Relaxed structures: Pnma MoO3(100) on P4/nmm LaCuOSe(100)

5 cells of MoO3(100) on 2 of LaCuOSe(100), with [02-1] along [010]; the film is strained by +2.4% and −3.9% in the plane and +1.1% along its normal. The learned potential PET-MAD placed the film on the substrate, for up to three pairs of terminations. DFT then relaxed up to 6 Å on each side of the interface, with the rest of the substrate held and the rest of the film rigid, and the same atoms of each slab alone.

The interface (18 Cu, 18 La, 30 Mo, 108 O and 18 Se atoms), relaxed in r2SCAN+rVV10:
192
Lattice="8.0851 0 0 0 8.7482 0 0 0 51.84" pbc="T T F"
Se 2.026 7.376 6.617
Se 6.069 7.376 6.617
O 0.002 3.959 6.68
O 4.044 3.959 6.68
La 2.023 2.94 6.859
La 6.065 2.94 6.859
Cu 0.007 8.452 7.209
Cu 4.05 8.452 7.209
La 0.001 5.516 8.546
La 4.043 5.516 8.546
O 2.022 4.322 8.646
O 6.065 4.322 8.646
Cu 2.028 8.581 8.803
Cu 6.071 8.581 8.803
Se 0.005 1.455 8.853
Se 4.048 1.455 8.853
O 0.001 4.395 10.695
O 4.043 4.395 10.695
La 2.022 3.161 10.775
La 6.065 3.161 10.775
Se 2.024 7.193 10.778
Se 6.067 7.193 10.778
Cu 0.005 8.653 10.797
Cu 4.048 8.653 10.797
Cu 2.021 0 12.759
Cu 6.064 0 12.759
Se 0 1.47 12.759
Se 4.043 1.47 12.759
O 2.021 4.374 12.759
O 6.064 4.374 12.759
La 0 5.61 12.759
La 4.043 5.61 12.759
Cu 0 0 14.78
Cu 4.043 0 14.78
La 2.021 3.139 14.78
La 6.064 3.139 14.78
O 0 4.374 14.78
O 4.043 4.374 14.78
Se 2.021 7.278 14.78
Se 6.064 7.278 14.78
Cu 2.021 0 16.801
Cu 6.064 0 16.801
Se 0 1.47 16.801
Se 4.043 1.47 16.801
O 2.021 4.374 16.801
O 6.064 4.374 16.801
La 0 5.61 16.801
La 4.043 5.61 16.801
La 2.018 3.165 18.823
O 4.042 4.4 18.836
O 8.078 4.399 18.831
Se 2.019 7.274 18.767
Se 6.059 7.274 18.779
Cu 4.04 8.746 18.822
Cu 8.082 8.737 18.815
La 6.059 3.196 18.879
Cu 2.042 0.006 20.752
Se 4.054 1.496 20.805
Se 8.056 1.51 20.781
O 2.007 4.334 20.845
Cu 6.055 8.695 20.805
O 6.061 4.368 20.94
La 0.004 5.573 20.959
La 4.024 5.57 20.968
Cu 0.012 8.466 22.338
Cu 4.093 8.506 22.457
La 2.001 3.097 22.829
O 3.955 4.2 22.839
Se 2.045 7.399 22.791
O 0.055 4.246 22.876
Se 6.092 7.358 22.887
La 6.063 3.491 23.2
O 3.781 0.409 25.055
O 6.984 1.974 25.1
O 2.149 3.534 25.22
O 5.564 5.122 25.167
O 0.392 7.005 25.169
Mo 3.72 0.261 26.742
Mo 6.962 1.942 26.83
Mo 5.358 5.46 26.833
O 4.585 7.08 26.774
Mo 0.482 7.208 26.822
Mo 2.102 3.719 26.926
O 7.826 0.125 26.973
O 1.336 5.335 27.043
O 2.976 1.859 27.109
O 6.189 3.535 27.11
O 2.201 7.96 27.284
O 5.421 0.913 27.361
O 0.547 2.693 27.416
O 3.792 4.477 27.404
O 6.996 6.207 27.43
O 3.803 0.039 29.187
O 7.03 1.789 29.202
O 2.179 3.562 29.187
O 5.412 5.317 29.177
O 0.572 7.064 29.188
O 1.425 0.875 29.506
O 4.649 2.625 29.507
O 7.882 4.373 29.513
O 3.032 6.125 29.505
O 6.269 7.87 29.518
Mo 5.53 0.691 29.742
Mo 0.677 2.439 29.743
Mo 3.933 4.204 29.742
Mo 7.169 5.955 29.74
Mo 2.315 7.705 29.742
O 5.472 0.835 31.404
O 0.621 2.585 31.404
O 3.855 4.334 31.404
O 7.089 6.084 31.404
O 2.238 7.834 31.404
O 3.048 1.71 32.033
O 6.282 3.459 32.033
O 1.431 5.209 32.033
O 4.665 6.959 32.033
O 7.899 8.709 32.033
Mo 3.106 1.573 33.7
Mo 6.34 3.323 33.7
Mo 1.489 5.072 33.7
Mo 4.723 6.822 33.7
Mo 7.957 8.572 33.7
O 7.047 1.737 33.932
O 2.196 3.487 33.932
O 5.43 5.237 33.932
O 0.579 6.986 33.932
O 3.813 8.736 33.932
O 1.353 0.941 34.241
O 4.587 2.691 34.241
O 7.821 4.441 34.241
O 2.97 6.19 34.241
O 6.204 7.94 34.241
O 7.832 0.059 36.074
O 2.981 1.809 36.074
O 6.215 3.558 36.074
O 1.364 5.308 36.074
O 4.598 7.058 36.074
O 5.371 1.014 36.383
O 0.52 2.763 36.383
O 3.754 4.513 36.383
O 6.988 6.263 36.383
O 2.137 8.012 36.383
Mo 1.231 1.179 36.616
Mo 4.465 2.928 36.616
Mo 7.699 4.678 36.616
Mo 2.848 6.428 36.616
Mo 6.082 8.177 36.616
O 1.295 1.044 38.283
O 4.529 2.794 38.283
O 7.763 4.543 38.283
O 2.912 6.293 38.283
O 6.146 8.043 38.283
O 3.722 0.173 38.923
O 6.956 1.923 38.923
O 2.105 3.672 38.923
O 5.339 5.422 38.923
O 0.488 7.171 38.923
Mo 3.659 0.299 40.588
Mo 6.893 2.049 40.588
Mo 2.042 3.799 40.588
Mo 5.276 5.548 40.588
Mo 0.424 7.298 40.588
O 7.781 0.121 40.829
O 2.93 1.871 40.829
O 6.164 3.62 40.829
O 1.313 5.37 40.829
O 4.547 7.12 40.829
O 5.4 0.934 41.126
O 0.549 2.683 41.126
O 3.783 4.433 41.126
O 7.017 6.183 41.126
O 2.166 7.932 41.126
O 3.768 0.081 42.974
O 7.002 1.831 42.974
O 2.151 3.58 42.974
O 5.385 5.33 42.974
O 0.534 7.08 42.974
O 1.386 0.883 43.293
O 4.62 2.633 43.293
O 7.854 4.383 43.293
O 3.003 6.132 43.293
O 6.237 7.882 43.293
Mo 5.517 0.714 43.526
Mo 0.666 2.463 43.526
Mo 3.9 4.213 43.526
Mo 7.134 5.963 43.526
Mo 2.283 7.712 43.526
O 5.45 0.846 45.184
O 0.599 2.596 45.184
O 3.833 4.346 45.184
O 7.067 6.095 45.184
O 2.216 7.845 45.184

The strained slab of Pnma MoO3(100) alone (30 Mo and 90 O atoms), relaxed in r2SCAN+rVV10:
120
Lattice="8.0851 0 0 0 8.7482 0 0 0 33.6" pbc="T T F"
O 3.719 0.216 6.846
O 6.953 1.966 6.846
O 2.104 3.712 6.847
O 5.338 5.461 6.847
O 0.486 7.214 6.847
Mo 3.655 0.345 8.506
Mo 6.889 2.095 8.506
Mo 2.038 3.845 8.506
Mo 5.272 5.595 8.506
Mo 0.421 7.344 8.506
O 7.784 0.177 8.744
O 2.932 1.927 8.744
O 6.166 3.677 8.742
O 1.317 5.426 8.746
O 4.546 7.175 8.746
O 5.401 0.981 9.047
O 0.551 2.729 9.046
O 3.784 4.481 9.047
O 7.019 6.229 9.047
O 2.169 7.977 9.046
O 3.778 0.114 10.897
O 7.012 1.863 10.897
O 2.161 3.613 10.897
O 5.394 5.364 10.898
O 0.543 7.113 10.898
O 1.399 0.919 11.191
O 4.632 2.668 11.192
O 7.868 4.418 11.192
O 3.018 6.168 11.191
O 6.251 7.917 11.191
Mo 5.527 0.745 11.435
Mo 0.676 2.494 11.435
Mo 3.91 4.244 11.436
Mo 7.144 5.994 11.436
Mo 2.293 7.743 11.436
O 5.463 0.874 13.098
O 0.612 2.624 13.098
O 3.846 4.374 13.098
O 7.08 6.123 13.098
O 2.229 7.873 13.098
O 7.891 0 13.727
O 3.039 1.749 13.727
O 6.274 3.499 13.727
O 1.422 5.248 13.727
O 4.656 6.998 13.727
Mo 3.097 1.612 15.394
Mo 6.331 3.362 15.394
Mo 1.48 5.112 15.394
Mo 4.714 6.861 15.394
Mo 7.948 8.611 15.394
O 3.804 0.027 15.626
O 7.038 1.777 15.626
O 2.187 3.526 15.626
O 5.421 5.276 15.626
O 0.57 7.026 15.626
O 1.345 0.981 15.935
O 4.579 2.73 15.935
O 7.813 4.48 15.935
O 2.962 6.229 15.935
O 6.196 7.979 15.935
O 7.823 0.098 17.768
O 2.972 1.848 17.768
O 6.206 3.598 17.768
O 1.355 5.347 17.768
O 4.589 7.097 17.768
O 5.362 1.053 18.077
O 0.511 2.803 18.077
O 3.745 4.552 18.077
O 6.979 6.302 18.077
O 2.128 8.052 18.077
Mo 1.222 1.218 18.31
Mo 4.457 2.968 18.31
Mo 7.691 4.717 18.31
Mo 2.84 6.467 18.31
Mo 6.074 8.217 18.31
O 1.286 1.083 19.977
O 4.52 2.833 19.977
O 7.754 4.583 19.977
O 2.903 6.332 19.977
O 6.137 8.082 19.977
O 3.713 0.212 20.617
O 6.947 1.962 20.617
O 2.096 3.712 20.617
O 5.33 5.461 20.617
O 0.479 7.211 20.617
Mo 3.65 0.339 22.282
Mo 6.884 2.088 22.282
Mo 2.033 3.838 22.282
Mo 5.267 5.588 22.282
Mo 0.416 7.337 22.282
O 7.772 0.16 22.523
O 2.921 1.91 22.523
O 6.155 3.66 22.523
O 1.304 5.409 22.523
O 4.538 7.159 22.523
O 5.391 0.973 22.82
O 0.54 2.723 22.82
O 3.774 4.472 22.82
O 7.008 6.222 22.82
O 2.157 7.972 22.82
O 3.759 0.12 24.668
O 6.993 1.87 24.668
O 2.142 3.62 24.668
O 5.376 5.369 24.668
O 0.525 7.119 24.668
O 1.377 0.923 24.987
O 4.611 2.672 24.987
O 7.845 4.422 24.987
O 2.994 6.172 24.987
O 6.228 7.921 24.987
Mo 5.508 0.753 25.22
Mo 0.657 2.503 25.22
Mo 3.891 4.252 25.22
Mo 7.125 6.002 25.22
Mo 2.274 7.752 25.22
O 5.442 0.886 26.878
O 0.591 2.635 26.878
O 3.825 4.385 26.878
O 7.059 6.135 26.878
O 2.208 7.884 26.878
